Relaxed point defects in ZrYPd2 (Pmmn)

Each is one defect in a periodic cell, named by the atoms that it adds and removes. Nearby atoms may have rearranged, and its site needn't be the most stable one. Unless it was free, the lattice is the bulk crystal's, which may come from another functional.

One interstitial H atom (HPd8Y4Zr4), relaxed in r2SCAN with the lattice free:
17
Lattice="0.0106 -4.4345 -10.4346 -3.5575 0.0081 10.4347 0 -0.0001 -20.8693" pbc="T T T"
Pd -0.879 -3.342 -24.173
Zr -0.869 -0.986 -19.737
Pd -2.419 -3.402 -19.217
Y -0.879 -3.342 -16.752
Y -2.663 -1.121 -14.427
Pd -0.879 -3.342 -13.719
Pd -1.2 -1.141 -11.963
Zr -2.704 -3.568 -11.435
Zr -0.899 -1.263 -9.302
Pd -2.895 -3.274 -8.782
Pd -2.663 -1.121 -6.96
Y -0.879 -3.342 -6.414
Y -2.663 -1.121 -3.921
Pd -0.568 -1.108 -1.529
Zr -2.611 -3.107 -1
H -2.663 -1.121 -0.018
Pd -2.663 -1.121 3.421
